Relaxed structures: P-4m2 AlGaAs2(001) [zincblende (100)] on Fm-3m PrN(100)

4 cells of AlGaAs2(001) on 5 of PrN(100), with [010] along [01-3]; the film is strained by +2.9% and +2.9% in the plane and −2.9% along its normal. The learned potential PET-MAD placed the film on the substrate, for up to three pairs of terminations. DFT then relaxed up to 6 Å on each side of the interface, with the rest of the substrate held and the rest of the film rigid, and the same atoms of each slab alone.

The interface (16 Al, 32 As, 16 Ga, 45 N and 45 Pr atoms), relaxed in r2SCAN+rVV10:
154
Lattice="3.6786 7.3572 0 -7.3572 3.6786 0 0 0 57.6" pbc="T T F"
Pr 0.002 0.002 7.193
Pr -3.677 3.68 7.193
Pr 0.002 3.68 7.193
Pr -3.677 7.359 7.193
Pr 0.002 7.359 7.193
N -1.843 1.831 7.302
N -5.522 5.51 7.302
N -1.843 5.51 7.302
N 1.835 5.51 7.302
N -1.843 9.188 7.302
N -0.002 0.002 9.668
N -3.681 3.681 9.668
N -0.002 3.681 9.668
N -3.681 7.36 9.668
N -0.002 7.36 9.668
Pr -1.838 1.839 9.759
Pr -5.516 5.518 9.759
Pr -1.838 5.518 9.759
Pr 1.841 5.518 9.759
Pr -1.838 9.196 9.759
Pr 0 0 12.392
N -1.839 1.839 12.392
Pr -3.679 3.679 12.392
Pr 0 3.679 12.392
N -5.518 5.518 12.392
N -1.839 5.518 12.392
N 1.839 5.518 12.392
Pr -3.679 7.357 12.392
Pr 0 7.357 12.392
N -1.839 9.197 12.392
N 0 0 14.993
Pr -1.839 1.839 14.993
N -3.679 3.679 14.993
N 0 3.679 14.993
Pr -5.518 5.518 14.993
Pr -1.839 5.518 14.993
Pr 1.839 5.518 14.993
N -3.679 7.357 14.993
N 0 7.357 14.993
Pr -1.839 9.197 14.993
Pr 0 0 17.594
N -1.839 1.839 17.594
Pr -3.679 3.679 17.594
Pr 0 3.679 17.594
N -5.518 5.518 17.594
N -1.839 5.518 17.594
N 1.839 5.518 17.594
Pr -3.679 7.357 17.594
Pr 0 7.357 17.594
N -1.839 9.197 17.594
N 0 0 20.195
Pr -1.839 1.839 20.195
N -3.679 3.679 20.195
N 0 3.679 20.195
Pr -5.518 5.518 20.195
Pr -1.839 5.518 20.195
Pr 1.839 5.518 20.195
N -3.679 7.357 20.195
N 0 7.357 20.195
Pr -1.839 9.197 20.195
Pr 0 0 22.796
N -1.839 1.839 22.796
Pr -3.679 3.679 22.796
Pr 0 3.679 22.796
N -5.518 5.518 22.796
N -1.839 5.518 22.796
N 1.839 5.518 22.796
Pr -3.679 7.357 22.796
Pr 0 7.357 22.796
N -1.839 9.197 22.796
Pr -1.839 1.839 25.384
N -7.3 3.69 25.428
N -3.736 3.669 25.427
N 0.039 3.651 25.435
Pr -5.529 5.493 25.444
Pr 1.875 5.475 25.371
Pr -1.874 5.562 25.37
N -0.039 7.386 25.434
Pr -1.828 9.222 25.443
N -3.678 7.358 25.482
N -1.806 5.407 27.718
N 1.802 5.632 27.718
N -1.841 1.84 27.776
Pr -0.083 3.773 27.916
Pr 0.084 7.266 27.916
Pr -3.553 3.679 28.052
N -5.472 5.53 28.146
Pr -3.676 7.356 28.098
Pr 3.553 7.357 28.054
N -1.886 9.189 28.147
Ga -5.831 5.819 30.034
Ga -1.524 8.903 30.035
As 1.94 4.479 30.779
As -1.933 6.565 30.78
As -0.056 0.629 31.05
As -3.622 3.061 31.049
Al 0.003 5.523 32.156
Al -1.838 1.846 32.332
Al -3.676 7.362 32.361
Al -5.517 3.685 32.514
As -0.907 3.723 33.652
As 0.911 7.325 33.652
As -4.573 5.553 33.789
As -2.781 9.174 33.789
Ga 0.91 2.791 35.102
Ga -2.732 4.6 35.111
Ga 2.736 6.449 35.111
Ga -0.906 8.258 35.102
As 0.002 0.926 36.494
As -3.677 2.766 36.494
As 1.841 4.605 36.494
As -1.837 6.444 36.494
Al -1.837 1.844 37.866
Al -5.516 3.684 37.866
Al 0.002 5.523 37.866
Al -3.677 7.362 37.866
As -0.915 3.683 39.236
As -4.594 5.522 39.236
As 0.924 7.362 39.236
As -2.755 9.201 39.236
Ga 0.924 2.763 40.621
Ga -2.755 4.603 40.621
Ga 2.763 6.442 40.621
Ga -0.915 8.281 40.621
As 0.002 0.926 42.003
As -3.677 2.766 42.003
As 1.841 4.605 42.003
As -1.837 6.444 42.003
Al -1.837 1.844 43.375
Al -5.516 3.684 43.375
Al 0.002 5.523 43.375
Al -3.677 7.362 43.375
As -0.915 3.683 44.745
As -4.594 5.522 44.745
As 0.924 7.362 44.745
As -2.755 9.201 44.745
Ga 0.924 2.763 46.13
Ga -2.755 4.603 46.13
Ga 2.763 6.442 46.13
Ga -0.915 8.281 46.13
As 0.005 0.927 47.502
As -3.676 2.765 47.498
As 1.842 4.604 47.498
As -1.835 6.445 47.502
Al -1.841 1.84 48.891
Al -5.512 3.681 48.893
Al 0.006 5.52 48.893
Al -3.68 7.358 48.891
As -0.708 3.575 50.346
As -4.808 5.624 50.348
As 0.71 7.464 50.348
As -2.547 9.093 50.346
Ga -2.756 4.604 50.39
Ga 2.762 6.443 50.39

The strained slab of P-4m2 AlGaAs2(001) [zincblende (100)] alone (16 Al, 32 As and 16 Ga atoms), relaxed in r2SCAN+rVV10:
64
Lattice="3.6786 7.3572 0 -7.3572 3.6786 0 0 0 33.6" pbc="T T F"
As -0.105 0.716 7.03
Ga 0.924 2.771 6.958
As -3.568 2.987 7.03
As 1.951 4.827 7.029
As -1.944 6.234 7.031
Ga -0.916 8.289 6.959
Al -1.836 1.852 8.505
Al -5.515 3.691 8.505
Al 0.004 5.53 8.505
Al -3.676 7.37 8.505
As -0.918 3.692 9.902
As -4.593 5.529 9.902
As 0.925 7.369 9.902
As -2.758 9.209 9.902
Ga 0.923 2.772 11.284
Ga -2.755 4.611 11.287
Ga 2.763 6.45 11.287
Ga -0.916 8.29 11.284
As 0.003 0.933 12.671
As -3.676 2.772 12.671
As 1.842 4.612 12.671
As -1.836 6.451 12.671
Al -1.836 1.851 14.043
Al -5.515 3.69 14.043
Al 0.003 5.53 14.043
Al -3.675 7.369 14.043
As -0.914 3.69 15.414
As -4.593 5.529 15.414
As 0.925 7.368 15.414
As -2.754 9.208 15.414
Ga 0.925 2.77 16.798
Ga -2.753 4.609 16.798
Ga 2.764 6.448 16.798
Ga -0.914 8.288 16.798
As 0.003 0.933 18.18
As -3.676 2.772 18.18
As 1.842 4.612 18.18
As -1.836 6.451 18.18
Al -1.836 1.851 19.552
Al -5.515 3.69 19.552
Al 0.003 5.53 19.552
Al -3.675 7.369 19.552
As -0.914 3.69 20.922
As -4.593 5.529 20.922
As 0.925 7.368 20.922
As -2.754 9.208 20.922
Ga 0.925 2.77 22.307
Ga -2.753 4.609 22.307
Ga 2.764 6.448 22.307
Ga -0.914 8.288 22.307
As 0.006 0.933 23.679
As -3.675 2.772 23.675
As 1.843 4.611 23.675
As -1.833 6.451 23.679
Al -1.84 1.847 25.068
Al -5.511 3.688 25.07
Al 0.007 5.527 25.07
Al -3.679 7.365 25.068
As -0.707 3.582 26.523
As -4.807 5.631 26.525
As 0.711 7.47 26.525
As -2.546 9.1 26.523
Ga -2.755 4.611 26.567
Ga 2.763 6.45 26.567
